Relaxed structures: Fm-3m YSb(100) on Im-3m W(110)

3 cells of YSb(100) on 8 of W(110), with [001] along [001]; the film is strained by +2.0% and −3.8% in the plane and +0.5% along its normal. The learned potential PET-MAD placed the film on the substrate, for up to three pairs of terminations. DFT then relaxed up to 6 Å on each side of the interface, with the rest of the substrate held and the rest of the film rigid, and the same atoms of each slab alone.

The interface (12 Sb, 48 W and 12 Y atoms), relaxed in r2SCAN+rVV10:
72
Lattice="-3.6475 -5.1584 0 5.4713 -7.7376 0 0 0 38.4" pbc="T T F"
W -0.911 -9.024 7.697
W 1.825 -9.024 7.697
W -1.823 -6.445 7.697
W 0.913 -6.445 7.697
W 3.648 -6.445 7.697
W -2.735 -3.866 7.697
W 0.001 -3.866 7.697
W -0.911 -1.287 7.697
W 0.913 -10.315 9.848
W 0.001 -7.736 9.848
W 2.737 -7.736 9.848
W -3.646 -5.157 9.848
W -0.911 -5.157 9.848
W 1.825 -5.157 9.848
W -1.823 -2.578 9.848
W 0.913 -2.578 9.848
W 1.824 -9.027 12.075
W -1.824 -6.448 12.075
W 0.912 -6.448 12.075
W 3.647 -6.448 12.075
W -2.736 -3.869 12.075
W 0 -3.869 12.075
W 2.736 -3.869 12.075
W -0.912 -1.29 12.075
W 0.912 -10.312 14.311
W 0.001 -7.736 14.311
W 2.736 -7.734 14.312
W 5.471 -7.737 14.306
W -0.907 -5.158 14.309
W 1.827 -5.157 14.312
W -1.824 -2.581 14.302
W 0.915 -2.577 14.313
W -0.911 -9.02 16.547
W 1.836 -9.024 16.54
W 4.55 -9.036 16.533
W -1.825 -6.448 16.54
W 0.918 -6.445 16.545
W 3.649 -6.449 16.542
W -2.732 -3.869 16.518
W -0.002 -3.856 16.541
W 5.45 -7.765 18.65
W 0.037 -7.748 18.719
W 1.798 -5.122 18.721
W 0.936 -10.31 18.764
W 2.772 -7.679 18.787
W -0.91 -5.132 18.767
W -1.847 -2.614 18.759
W 0.953 -2.522 18.785
Sb 4.438 -9.186 21.056
Sb -1.042 -6.668 21.141
Sb 3.173 -5.785 21.142
Y -2.913 -4.121 21.345
Y 1.416 -8.424 21.438
Y 0.701 -4.036 21.436
Sb 2.222 -12.331 24.404
Y -0.895 -6.424 24.37
Y 3.359 -5.562 24.368
Y -1.418 -2.008 24.404
Sb 1.548 -8.138 24.453
Sb 0.93 -3.833 24.458
Sb 3.998 -9.818 27.448
Sb -0.865 -6.379 27.448
Sb 3.39 -5.52 27.448
Y 1.569 -8.097 27.539
Y -3.294 -4.659 27.539
Y 0.961 -3.799 27.539
Y 3.996 -9.816 30.443
Y -0.868 -6.377 30.443
Y 3.388 -5.517 30.443
Sb 2.173 -12.395 30.717
Sb 1.565 -8.097 30.717
Sb 0.957 -3.798 30.717

The strained slab of Fm-3m YSb(100) alone (12 Sb and 12 Y atoms), relaxed in r2SCAN+rVV10:
24
Lattice="-3.6475 -5.1584 0 5.4713 -7.7376 0 0 0 23.04" pbc="T T F"
Sb -0.846 -6.37 6.755
Sb 3.41 -5.51 6.755
Sb -1.454 -2.071 6.755
Y 1.586 -8.089 7.003
Y -3.278 -4.65 7.003
Y 0.978 -3.79 7.003
Y -0.846 -6.37 9.923
Y 3.41 -5.51 9.923
Y -1.454 -2.072 9.924
Sb 1.586 -8.089 10.017
Sb -3.278 -4.651 10.017
Sb 0.978 -3.791 10.017
Sb -0.847 -6.371 13.023
Sb 3.409 -5.511 13.023
Sb -1.455 -2.072 13.023
Y 1.587 -8.089 13.114
Y -3.276 -4.65 13.114
Y 0.979 -3.79 13.114
Y -0.849 -6.369 16.017
Y 3.406 -5.509 16.017
Y -1.457 -2.07 16.017
Sb 1.584 -8.088 16.291
Sb -3.28 -4.649 16.291
Sb 0.976 -3.789 16.291
